Relaxed structures from a DFT study of interstitial H in amorphous In-Ga-Zn oxide (In:Ga:Zn = 2:2:1)

They can include metastable forms and reference structures, such as a clean host or a free molecule. Learned potentials proposed many of the starting structures, and made any amorphous part.

A periodic cell (Ga28HIn28O98Zn14, charge +1), relaxed in HSE06:
169
Lattice="12.9176 0 0 0 12.9176 0 0 0 12.9176" pbc="T T T"
O 4.951 0.768 0.059
O 7.676 7.965 0.089
O 0.82 11.45 0.258
Ga 8.577 11.565 0.312
Ga 1.393 6.821 0.413
In 1.084 0.578 0.525
Ga 9.185 3.489 0.457
O 3.893 3.78 0.601
In 4.388 5.861 0.653
In 9.118 6.56 0.722
O 0.883 2.621 0.754
O 1.928 8.552 0.777
Ga 11.832 11.085 0.931
In 12.188 3.973 1.048
O 7.647 0.023 1.083
O 11.86 0.076 1.133
O 10.685 2.378 1.069
O 12.568 6.303 1.102
O 9.948 10.72 1.144
Ga 3.728 9.339 1.299
O 4.747 11.128 1.436
O 7.686 2.797 1.516
O 10.16 4.835 1.455
O 4.885 7.821 1.468
Zn 4.12 0.149 1.74
O 2.394 5.798 1.705
Ga 6.674 8.017 1.652
In 2.328 3.615 1.926
O 2.293 0.443 2.267
O 7.545 6.452 2.258
O 10.186 7.691 2.254
Zn 9.312 9.393 2.396
Zn 1.166 9.239 2.494
O 7.326 9.477 2.541
O 12.435 10.253 2.5
In 6.938 4.32 2.726
O 5.077 5.13 2.722
Ga 11.771 6.921 2.739
O 0.455 4.279 2.791
In 7.507 1.069 2.91
In 11.336 1.211 2.941
O 2.956 9.778 2.903
O 5.487 0.396 3.093
In 6.036 11.086 3.051
O 9.432 0.581 3.434
Zn 10.083 4.551 3.373
O 0.334 7.714 3.644
O 3.147 2.654 3.711
In 1.639 6.06 3.837
Ga 1.977 1.198 3.907
O 10.987 2.994 3.927
O 9.886 10.412 3.997
O 11.49 5.699 4.133
Zn 8.102 6.789 4.13
O 3.351 7.19 4.146
Ga 11.794 10.661 4.141
O 0.233 1.752 4.216
Zn 4.963 1.886 4.205
O 6.808 2.628 4.213
O 8.359 4.779 4.209
Ga 4.828 6.156 4.232
O 7.444 11.908 4.372
Ga 12.629 3.707 4.483
Ga 9.272 12.102 4.544
O 11.817 12.463 4.513
O 6.232 7.278 4.662
In 3.514 9.195 4.812
O 5.091 10.529 4.815
O 1.38 4.404 5.126
O 9.379 7.378 5.352
O 1.639 9.786 5.483
O 1.874 0.343 5.576
Zn 3.141 3.584 5.66
O 4.529 5.026 5.699
O 11.747 9.652 5.671
Ga 12.887 0.43 5.807
In 8.163 3.442 5.812
In 9.516 9.312 5.785
O 4.331 1.819 6.034
Zn 10.619 5.907 5.957
In 0.272 8.172 6.004
In 6.432 11.295 6.174
O 1.649 6.666 6.293
O 9.518 11.745 6.312
O 11.962 4.146 6.371
Ga 6.223 7.921 6.376
O 9.509 2.033 6.53
O 7.428 9.341 6.614
O 6.851 0.351 6.817
O 4.454 8.435 6.756
O 9.277 4.818 7.021
Ga 1.41 10.603 7.121
O 12.238 1.456 7.232
Ga 5.792 1.84 7.22
O 6.49 3.52 7.156
O 11.803 6.985 7.206
O 0.053 11.858 7.197
In 3.124 0.554 7.258
Ga 10.966 2.898 7.313
In 0.802 4.929 7.279
Ga 5.467 5.07 7.292
O 6.8 6.394 7.301
Zn 11.16 11.104 7.351
O 2.431 3.545 7.497
In 8.977 0.34 7.7
In 3.101 7.167 7.764
O 10.067 9.516 7.82
O 2.893 11.436 7.768
O 1.177 8.95 7.963
O 5.722 10.995 8.111
Ga 8.289 5.716 8.288
Ga 10.686 7.846 8.356
O 4.749 1.096 8.567
O 4.533 5.87 8.635
In 8.036 9.399 8.721
O 9.002 7.319 8.785
O 10.724 12.4 8.84
In 12.61 0.348 9.042
O 1.908 1.056 8.982
O 7.818 1.407 9.033
O 1.656 6.188 8.97
In 4.09 10.209 8.952
O 8.126 11.5 8.959
O 10.52 3.112 9.116
In 6.353 12.749 9.107
Ga 2.03 2.943 9.161
O 0.342 3.713 9.208
O 7.756 4.666 9.725
In 0.672 7.838 9.708
O 3.75 8.329 9.703
Zn 8.677 2.884 9.867
O 11.622 8.285 9.87
Zn 5.348 7.017 10.081
O 6.607 8.622 10.077
Zn 9.632 11.549 10.188
O 0.839 11.892 10.24
Ga 11.905 3.244 10.342
Ga 2.468 12.784 10.4
O 3.993 11.731 10.462
O 2.907 3.623 10.591
Zn 2.252 5.422 10.731
O 9.154 9.615 10.771
O 12.102 1.442 10.857
O 1.541 9.251 10.934
H 7.497 12.356 11.192
O 6.648 12.816 11.174
Ga 6.865 4.689 11.382
Ga 10.704 8.846 11.391
O 0.671 6.506 11.531
Ga 3.1 8.49 11.527
O 6.035 3.018 11.559
Ga 7.514 9.072 11.61
Ga 0.591 10.643 11.573
O 5.626 5.977 11.717
O 2.464 0.934 11.865
O 8.935 2.304 11.883
O 11.601 4.175 11.889
O 9.51 12.404 11.868
In 3.999 2.464 11.956
Zn 11.794 6.085 11.99
O 3.077 6.713 12.068
O 10.36 7.261 12.139
O 11.796 10.145 12.112
In 5.17 11.565 12.305
In 10.697 1.076 12.357
O 4.17 9.644 12.388
O 7.127 10.642 12.476
In 6.993 1.525 12.621
O 8.181 4.896 12.66

A periodic cell (Ga28HIn28O98Zn14, charge +1), relaxed in r2SCAN:
169
Lattice="12.9176 0 0 0 12.9176 0 0 0 12.9176" pbc="T T T"
O 7.623 7.862 0.032
O 4.947 0.942 0.167
O 0.813 11.417 0.273
Ga 8.547 11.53 0.265
Ga 1.393 6.819 0.411
In 1.071 0.556 0.545
Ga 9.184 3.467 0.458
O 3.941 3.81 0.588
O 0.952 2.641 0.704
In 4.39 5.895 0.665
In 9.133 6.565 0.742
O 1.926 8.553 0.772
Ga 11.806 11.067 0.929
In 12.217 3.984 1.04
O 10.699 2.387 1.075
O 12.56 6.308 1.097
O 9.934 10.697 1.129
O 7.612 12.846 1.145
O 11.877 0.071 1.163
Ga 3.723 9.37 1.285
O 4.72 11.178 1.405
O 7.661 2.762 1.465
O 10.151 4.826 1.457
O 4.877 7.842 1.489
Ga 6.676 8.02 1.627
O 2.397 5.806 1.718
Zn 4.115 0.187 1.771
In 2.374 3.619 1.956
O 2.282 0.455 2.288
O 7.539 6.452 2.26
O 10.187 7.692 2.278
Zn 9.316 9.401 2.401
Zn 1.164 9.253 2.478
O 7.343 9.45 2.55
O 12.424 10.236 2.498
In 6.933 4.309 2.706
O 5.062 5.139 2.719
Ga 11.788 6.94 2.747
O 0.47 4.26 2.798
In 7.497 1.049 2.925
O 2.942 9.827 2.883
In 11.36 1.22 2.961
In 6.069 11.097 2.994
O 5.465 0.387 3.144
O 9.449 0.625 3.448
Zn 10.094 4.568 3.378
O 0.35 7.733 3.644
O 3.19 2.649 3.752
Ga 1.998 1.207 3.936
In 1.659 6.067 3.878
O 10.983 3.008 3.957
O 9.904 10.429 3.979
O 11.515 5.71 4.138
Zn 8.118 6.812 4.118
O 3.365 7.237 4.136
Ga 11.813 10.66 4.146
O 0.245 1.758 4.235
O 6.816 2.644 4.199
O 8.364 4.8 4.194
Ga 4.838 6.189 4.219
Zn 5 1.845 4.31
O 7.475 11.925 4.325
Ga 12.64 3.705 4.496
Ga 9.303 12.124 4.536
O 11.824 12.466 4.527
O 6.242 7.305 4.658
In 3.512 9.248 4.798
O 5.126 10.533 4.782
O 1.399 4.377 5.143
O 9.38 7.376 5.372
O 1.619 9.828 5.465
O 1.896 0.35 5.604
Zn 3.177 3.569 5.684
O 4.509 5.064 5.69
O 11.738 9.655 5.679
Ga 12.901 0.433 5.823
In 8.166 3.439 5.785
In 9.51 9.336 5.775
Zn 10.634 5.91 5.953
In 0.268 8.182 5.984
O 4.41 1.866 6.134
In 6.451 11.35 6.147
O 1.649 6.664 6.25
O 9.498 11.74 6.309
O 11.954 4.16 6.374
Ga 6.219 7.965 6.366
O 9.502 2.032 6.551
O 7.431 9.373 6.603
O 6.893 0.406 6.726
O 4.454 8.499 6.793
O 9.296 4.82 7.006
Ga 1.395 10.62 7.123
O 12.262 1.482 7.234
O 6.518 3.571 7.167
O 11.82 6.981 7.218
O 0.02 11.859 7.215
In 3.179 0.58 7.285
Ga 10.969 2.895 7.309
In 0.804 4.924 7.284
Ga 5.467 5.093 7.27
O 6.791 6.435 7.302
Ga 5.912 1.85 7.387
Zn 11.114 11.149 7.389
O 2.446 3.536 7.511
In 8.885 0.358 7.696
In 3.09 7.172 7.742
O 10.067 9.536 7.828
O 2.88 11.453 7.766
O 1.226 8.937 7.949
O 5.714 11.041 8.078
Ga 8.295 5.739 8.239
Ga 10.687 7.858 8.346
O 4.519 5.856 8.627
O 4.769 1.118 8.666
In 8.04 9.418 8.714
O 9.004 7.328 8.79
In 4.098 10.154 8.869
O 8.111 11.546 8.909
O 10.657 12.476 8.856
O 1.9 1.039 8.993
O 7.608 1.535 8.983
O 1.656 6.169 8.959
In 12.59 0.355 9.052
O 10.527 3.088 9.124
Ga 2.026 2.922 9.167
O 0.345 3.715 9.217
In 6.299 12.673 9.296
O 7.796 4.673 9.694
In 0.665 7.83 9.699
O 3.735 8.294 9.692
Zn 8.717 2.865 9.847
O 11.615 8.309 9.865
Zn 5.329 7.032 10.034
O 6.574 8.637 10.047
Zn 9.509 11.647 10.22
O 0.802 11.853 10.22
H 6.157 2.684 10.422
Ga 11.915 3.251 10.357
O 3.981 11.666 10.419
Ga 2.458 12.708 10.364
O 2.905 3.607 10.605
Zn 2.253 5.415 10.726
O 9.111 9.639 10.759
O 12.147 1.458 10.883
O 1.541 9.239 10.931
O 6.051 3.029 11.328
Ga 6.951 4.834 11.33
O 6.572 12.783 11.279
Ga 10.67 8.867 11.373
O 0.664 6.482 11.522
Ga 3.107 8.489 11.516
Ga 7.484 9.045 11.602
Ga 0.579 10.622 11.579
O 5.61 5.983 11.67
O 2.452 0.823 11.869
O 8.92 2.286 11.861
O 11.568 4.189 11.892
O 9.604 12.379 11.926
In 3.865 2.412 12.018
Zn 11.778 6.108 11.979
O 3.072 6.705 12.065
O 10.329 7.266 12.114
O 11.793 10.113 12.124
In 5.203 11.562 12.282
In 10.738 1.073 12.377
O 4.194 9.624 12.38
In 7.022 1.397 12.6
O 7.103 10.527 12.589
O 8.169 4.883 12.672

A periodic cell (Ga28HIn28O98Zn14, charge +1), relaxed in HSE06:
169
Lattice="12.9176 0 0 0 12.9176 0 0 0 12.9176" pbc="T T T"
O 7.65 7.888 0.051
O 4.949 0.979 0.17
O 0.788 11.435 0.267
Ga 8.564 11.554 0.253
Ga 1.39 6.826 0.417
Ga 9.169 3.467 0.46
In 1.074 0.551 0.589
O 3.895 3.832 0.585
In 4.381 5.896 0.664
In 9.141 6.564 0.738
O 0.932 2.623 0.754
O 1.937 8.554 0.773
Ga 11.804 11.077 0.935
In 12.202 3.966 1.049
O 10.684 2.383 1.067
O 12.565 6.307 1.102
O 9.934 10.725 1.14
O 7.653 12.901 1.101
O 11.874 0.083 1.178
Ga 3.736 9.353 1.289
O 10.15 4.822 1.449
O 4.747 11.171 1.406
O 7.649 2.793 1.468
O 4.891 7.829 1.478
Ga 6.686 8.011 1.633
O 2.391 5.813 1.722
Zn 4.138 0.18 1.763
In 2.35 3.634 1.959
O 2.3 0.426 2.305
O 7.551 6.444 2.254
O 10.191 7.701 2.258
Zn 9.309 9.409 2.394
Zn 1.17 9.263 2.481
O 7.326 9.454 2.547
O 12.43 10.254 2.505
In 6.936 4.316 2.718
O 5.077 5.142 2.715
Ga 11.78 6.936 2.741
O 0.457 4.274 2.793
In 7.499 1.074 2.883
O 2.964 9.799 2.889
In 11.337 1.201 2.973
In 6.045 11.079 3.033
O 5.498 0.38 3.13
Zn 10.094 4.553 3.37
O 9.42 0.609 3.46
O 0.344 7.725 3.641
O 3.174 2.647 3.729
Ga 1.994 1.199 3.936
O 11 2.997 3.932
In 1.649 6.08 3.86
O 9.895 10.425 3.991
O 11.493 5.711 4.128
Zn 8.108 6.795 4.125
Ga 11.799 10.671 4.147
O 0.25 1.76 4.238
O 6.818 2.636 4.195
O 8.365 4.781 4.197
Ga 4.835 6.173 4.224
O 3.361 7.214 4.151
Zn 4.993 1.855 4.265
O 7.444 11.873 4.369
Ga 12.648 3.7 4.488
Ga 9.256 12.105 4.538
O 11.838 12.475 4.519
O 6.239 7.285 4.663
In 3.512 9.221 4.807
O 5.098 10.532 4.809
O 1.402 4.405 5.122
O 9.372 7.394 5.358
O 1.634 9.803 5.479
O 1.89 0.356 5.61
Zn 3.164 3.575 5.67
O 4.532 5.034 5.684
O 11.744 9.653 5.667
Ga 12.901 0.436 5.824
In 8.163 3.439 5.794
In 9.514 9.334 5.781
Zn 10.625 5.924 5.94
In 0.27 8.183 5.997
O 4.373 1.825 6.09
In 6.427 11.317 6.183
O 1.648 6.674 6.283
O 9.515 11.751 6.304
O 11.979 4.149 6.368
Ga 6.223 7.942 6.37
O 9.503 2.045 6.553
O 7.424 9.356 6.624
O 6.888 0.376 6.762
O 4.455 8.453 6.764
O 9.291 4.822 6.992
Ga 1.39 10.615 7.119
O 12.254 1.473 7.24
O 6.502 3.534 7.158
O 11.81 6.986 7.198
O 0.026 11.861 7.208
In 3.162 0.558 7.292
Ga 5.856 1.825 7.298
Ga 10.977 2.902 7.304
In 0.814 4.934 7.277
Ga 5.473 5.079 7.271
O 6.801 6.408 7.293
Zn 11.122 11.143 7.38
O 2.439 3.547 7.502
In 8.911 0.353 7.685
In 3.1 7.175 7.754
O 10.073 9.525 7.819
O 2.874 11.444 7.763
O 1.182 8.953 7.958
O 5.69 11.048 8.111
Ga 8.306 5.734 8.239
Ga 10.698 7.854 8.343
O 4.782 1.103 8.625
O 4.533 5.868 8.616
In 8.053 9.4 8.721
O 9.016 7.321 8.777
O 10.665 12.464 8.844
In 4.073 10.207 8.931
O 8.119 11.515 8.894
In 12.577 0.354 9.049
O 1.907 1.048 9.001
O 7.711 1.48 9.022
O 1.663 6.192 8.967
O 10.546 3.133 9.114
Ga 2.034 2.932 9.159
O 0.363 3.733 9.22
In 6.353 12.7 9.26
O 7.795 4.673 9.689
In 0.676 7.843 9.708
O 3.738 8.326 9.696
Zn 8.743 2.872 9.85
O 11.624 8.283 9.865
Zn 5.331 7.043 10.045
O 6.608 8.622 10.059
Zn 9.515 11.639 10.208
O 0.779 11.879 10.237
Ga 11.928 3.263 10.348
H 6.126 2.719 10.415
Ga 2.422 12.743 10.405
O 3.909 11.667 10.474
O 2.916 3.605 10.599
Zn 2.253 5.419 10.729
O 9.133 9.629 10.758
O 12.113 1.465 10.86
O 1.538 9.254 10.937
O 6.049 3.042 11.326
Ga 6.959 4.839 11.329
O 6.502 12.795 11.252
Ga 10.684 8.852 11.373
O 0.676 6.502 11.532
Ga 3.098 8.497 11.527
Ga 7.51 9.051 11.607
Ga 0.564 10.631 11.579
O 5.621 5.983 11.678
O 2.426 0.858 11.901
O 8.909 2.288 11.871
O 11.612 4.183 11.896
O 9.626 12.384 11.911
In 3.853 2.428 12.035
Zn 11.794 6.1 11.995
O 3.081 6.714 12.066
O 10.342 7.259 12.118
O 11.792 10.102 12.133
In 5.207 11.544 12.278
In 10.734 1.085 12.373
O 4.198 9.62 12.388
In 7.012 1.395 12.557
O 8.194 4.893 12.65
O 7.129 10.556 12.555

A periodic cell (Ga28HIn28O98Zn14, charge +1), relaxed in r2SCAN:
169
Lattice="12.9176 0 0 0 12.9176 0 0 0 12.9176" pbc="T T T"
O 7.605 7.852 0.012
O 4.931 0.813 0.128
Ga 8.559 11.562 0.234
O 0.833 11.437 0.273
Ga 9.181 3.471 0.412
Ga 1.393 6.814 0.408
In 1.104 0.57 0.528
O 3.911 3.785 0.588
In 4.392 5.861 0.635
In 9.105 6.542 0.675
O 1.933 8.553 0.746
O 0.904 2.628 0.752
Ga 11.8 11.081 0.927
In 12.207 3.989 1.04
O 7.674 0.001 1.099
O 10.692 2.392 1.075
O 12.556 6.309 1.097
O 9.928 10.713 1.129
O 11.888 0.075 1.17
Ga 3.738 9.36 1.295
O 10.143 4.834 1.417
O 7.691 2.801 1.482
O 4.87 7.817 1.477
O 4.731 11.147 1.452
Ga 6.668 8.002 1.609
O 2.393 5.8 1.703
Zn 4.13 0.178 1.782
In 2.365 3.606 1.946
O 7.53 6.422 2.219
O 2.297 0.458 2.288
O 10.15 7.665 2.263
Zn 9.31 9.391 2.369
Zn 1.158 9.245 2.453
O 12.423 10.227 2.483
O 7.343 9.391 2.586
In 6.935 4.317 2.705
O 5.055 5.113 2.705
Ga 11.767 6.948 2.733
O 0.467 4.275 2.81
In 7.512 1.07 2.891
O 2.933 9.782 2.89
In 11.358 1.226 2.954
In 6.08 11.055 3.01
O 5.496 0.413 3.139
Zn 10.11 4.579 3.328
O 9.444 0.64 3.478
O 0.337 7.732 3.631
O 3.195 2.647 3.769
Ga 1.995 1.211 3.927
In 1.637 6.053 3.852
O 10.968 3.015 3.959
O 9.914 10.413 3.955
O 11.502 5.721 4.133
Zn 8.134 6.829 4.065
Ga 11.817 10.653 4.136
O 0.241 1.762 4.236
O 8.389 4.812 4.166
Ga 4.842 6.161 4.201
O 3.359 7.189 4.156
Zn 5.015 1.837 4.33
O 6.844 2.652 4.253
O 7.476 11.873 4.317
Ga 12.633 3.702 4.503
Ga 9.294 12.099 4.507
O 11.846 12.458 4.512
O 6.246 7.276 4.642
In 3.505 9.214 4.801
O 5.103 10.529 4.79
O 1.388 4.377 5.154
O 9.354 7.375 5.371
O 1.614 9.802 5.469
O 1.91 0.353 5.594
O 4.595 4.964 5.648
In 8.267 3.408 5.707
Zn 3.16 3.556 5.679
O 11.732 9.656 5.678
Ga 12.913 0.414 5.816
In 9.498 9.337 5.759
Zn 10.615 5.911 5.941
In 0.247 8.168 5.963
O 4.456 1.883 6.164
In 6.433 11.333 6.15
O 1.635 6.669 6.254
Ga 6.21 7.964 6.338
O 9.522 11.718 6.278
O 11.937 4.165 6.381
O 6.924 0.401 6.625
O 9.541 2.024 6.551
O 7.422 9.364 6.593
O 4.444 8.478 6.757
O 9.233 4.824 6.977
Ga 1.417 10.598 7.125
O 12.29 1.469 7.23
O 11.788 6.987 7.211
O 0.044 11.842 7.211
In 3.179 0.566 7.274
Ga 11.009 2.873 7.335
In 0.806 4.932 7.285
Ga 5.355 5.184 7.285
O 6.748 6.442 7.316
Ga 5.93 1.749 7.414
O 6.46 3.593 7.432
Zn 11.134 11.124 7.373
O 2.467 3.562 7.514
In 8.901 0.324 7.648
O 2.91 11.431 7.747
In 3.013 7.279 7.78
O 10.037 9.532 7.817
O 1.252 8.916 7.965
O 5.759 11.012 8.11
Ga 8.277 5.767 8.228
H 6.917 3.749 8.336
Ga 10.669 7.867 8.346
O 4.44 5.923 8.646
O 4.771 1.011 8.651
In 8.009 9.439 8.71
O 8.994 7.318 8.821
O 10.682 12.468 8.824
O 7.604 1.513 8.882
In 4.114 10.197 8.931
O 8.138 11.562 8.885
In 12.613 0.346 9.05
O 1.917 1.048 8.977
O 1.615 6.18 8.967
O 10.504 3.086 9.129
Ga 2.029 2.933 9.166
O 0.326 3.689 9.179
In 6.322 12.654 9.352
O 7.635 4.552 9.543
In 0.636 7.831 9.735
O 3.734 8.332 9.718
O 11.6 8.361 9.849
Zn 8.698 2.78 9.887
Zn 5.312 7.05 10.081
O 6.559 8.669 10.059
Zn 9.532 11.661 10.198
O 0.838 11.876 10.228
Ga 11.91 3.248 10.35
Ga 2.482 12.761 10.387
O 4.003 11.708 10.45
O 2.904 3.626 10.595
Zn 2.276 5.43 10.711
O 9.098 9.658 10.759
O 12.155 1.457 10.87
O 1.533 9.256 10.928
Ga 6.845 4.646 11.316
O 6.704 12.689 11.306
Ga 10.665 8.9 11.374
O 6.05 2.974 11.49
O 0.66 6.492 11.53
Ga 3.087 8.51 11.548
Ga 7.478 9.068 11.612
Ga 0.589 10.646 11.582
O 5.617 5.944 11.655
O 2.462 0.922 11.848
O 8.966 2.253 11.833
O 11.587 4.194 11.882
O 9.687 12.342 11.913
In 4.008 2.442 11.952
Zn 11.773 6.111 11.986
O 3.078 6.712 12.051
O 10.345 7.294 12.108
O 11.807 10.125 12.131
In 5.226 11.579 12.323
In 10.765 1.07 12.384
O 4.193 9.646 12.39
In 6.999 1.426 12.545
O 8.239 4.87 12.507
O 7.109 10.503 12.676

A periodic cell (Ga28HIn28O98Zn14, charge +1), relaxed in HSE06:
169
Lattice="12.9176 0 0 0 12.9176 0 0 0 12.9176" pbc="T T T"
O 7.638 7.88 0.028
O 4.929 0.816 0.126
Ga 8.572 11.585 0.223
O 0.805 11.456 0.265
Ga 9.173 3.474 0.404
Ga 1.395 6.813 0.409
In 1.112 0.566 0.57
O 3.882 3.796 0.593
In 4.385 5.861 0.636
In 9.117 6.543 0.664
O 1.947 8.55 0.735
O 0.895 2.611 0.799
Ga 11.797 11.093 0.932
In 12.201 3.969 1.042
O 7.714 0.062 1.051
O 10.678 2.389 1.062
O 12.567 6.301 1.096
O 9.926 10.745 1.14
O 11.883 0.089 1.181
Ga 3.759 9.353 1.301
O 10.152 4.832 1.399
O 7.689 2.838 1.486
O 4.886 7.809 1.459
O 4.766 11.138 1.467
Ga 6.681 7.994 1.609
O 2.39 5.801 1.704
Zn 4.16 0.169 1.793
In 2.35 3.615 1.953
O 7.546 6.419 2.21
O 10.165 7.677 2.231
O 2.318 0.433 2.305
Zn 1.161 9.251 2.444
Zn 9.31 9.398 2.362
O 12.428 10.245 2.488
O 7.334 9.39 2.581
In 6.945 4.337 2.71
O 5.073 5.12 2.707
Ga 11.765 6.941 2.721
In 7.52 1.114 2.838
O 0.458 4.284 2.804
O 2.947 9.754 2.891
In 11.337 1.203 2.965
O 5.544 0.414 3.137
In 6.067 11.032 3.055
Zn 10.119 4.565 3.309
O 9.412 0.618 3.481
O 0.334 7.722 3.62
O 3.191 2.641 3.758
In 1.627 6.059 3.837
Ga 1.997 1.206 3.93
O 10.982 3.001 3.936
O 9.908 10.411 3.965
O 11.486 5.722 4.119
Zn 8.123 6.821 4.071
Ga 11.805 10.664 4.135
O 0.249 1.761 4.238
O 8.401 4.803 4.158
Ga 4.837 6.145 4.213
O 3.353 7.164 4.159
Zn 5.028 1.84 4.321
O 6.861 2.655 4.253
O 7.451 11.787 4.383
Ga 12.642 3.694 4.494
Ga 9.246 12.08 4.51
O 11.863 12.466 4.502
O 6.244 7.254 4.65
In 3.499 9.184 4.803
O 5.067 10.525 4.814
O 1.391 4.398 5.135
O 9.352 7.4 5.351
O 1.624 9.781 5.478
O 1.912 0.364 5.604
In 8.277 3.412 5.697
Zn 3.155 3.56 5.671
O 4.604 4.951 5.659
O 11.738 9.656 5.667
Ga 0.001 0.415 5.815
In 9.498 9.343 5.766
Zn 10.605 5.927 5.925
In 0.247 8.171 5.967
O 4.445 1.859 6.153
In 6.395 11.287 6.192
O 1.625 6.679 6.276
Ga 6.209 7.939 6.345
O 9.545 11.731 6.272
O 11.957 4.153 6.372
O 9.533 2.034 6.555
O 7.413 9.343 6.617
O 6.904 0.352 6.667
O 4.438 8.426 6.721
O 9.222 4.827 6.96
Ga 1.419 10.594 7.119
O 12.282 1.457 7.231
O 11.778 6.998 7.186
O 0.052 11.839 7.206
In 3.173 0.554 7.285
Ga 11.015 2.872 7.325
In 0.814 4.938 7.274
Ga 5.348 5.177 7.3
O 6.748 6.419 7.319
Ga 5.91 1.732 7.388
O 6.44 3.572 7.445
Zn 11.139 11.123 7.364
O 2.459 3.573 7.507
In 8.906 0.316 7.635
O 2.907 11.428 7.744
In 3.01 7.294 7.79
O 10.038 9.524 7.81
O 1.249 8.924 7.973
Ga 8.278 5.754 8.228
O 5.734 10.984 8.153
H 6.9 3.718 8.336
Ga 10.674 7.864 8.339
O 4.779 0.983 8.633
O 4.438 5.945 8.645
In 8.018 9.42 8.718
O 9.004 7.304 8.803
O 10.682 12.465 8.811
O 7.639 1.495 8.881
O 8.144 11.538 8.869
In 12.598 0.347 9.045
O 1.921 1.061 8.982
O 1.613 6.199 8.969
In 4.072 10.244 8.998
O 10.517 3.115 9.113
Ga 2.032 2.946 9.16
O 0.336 3.703 9.176
In 6.356 12.654 9.316
O 7.635 4.551 9.547
In 0.649 7.844 9.743
O 3.729 8.363 9.736
O 11.61 8.342 9.841
Zn 8.715 2.789 9.871
Zn 5.306 7.065 10.101
O 6.595 8.649 10.074
Zn 9.543 11.646 10.184
O 0.815 11.906 10.241
Ga 11.917 3.256 10.338
Ga 2.448 12.8 10.421
O 3.938 11.722 10.499
O 2.91 3.625 10.591
Zn 2.286 5.439 10.703
O 12.122 1.462 10.846
O 9.119 9.65 10.755
O 1.524 9.276 10.933
Ga 6.846 4.649 11.322
O 6.652 12.696 11.275
Ga 10.679 8.884 11.367
O 6.036 2.986 11.506
O 0.673 6.514 11.533
Ga 3.065 8.525 11.578
Ga 7.501 9.079 11.618
Ga 0.568 10.661 11.578
O 5.622 5.943 11.671
O 8.957 2.261 11.826
O 2.439 0.955 11.878
O 11.629 4.186 11.882
O 9.694 12.355 11.894
In 4 2.455 11.971
Zn 11.793 6.101 11.997
O 3.087 6.72 12.052
O 10.361 7.284 12.102
O 11.798 10.123 12.132
In 5.223 11.585 12.328
In 10.758 1.08 12.377
O 4.186 9.662 12.401
In 6.993 1.423 12.494
O 8.249 4.879 12.496
O 7.128 10.534 12.647
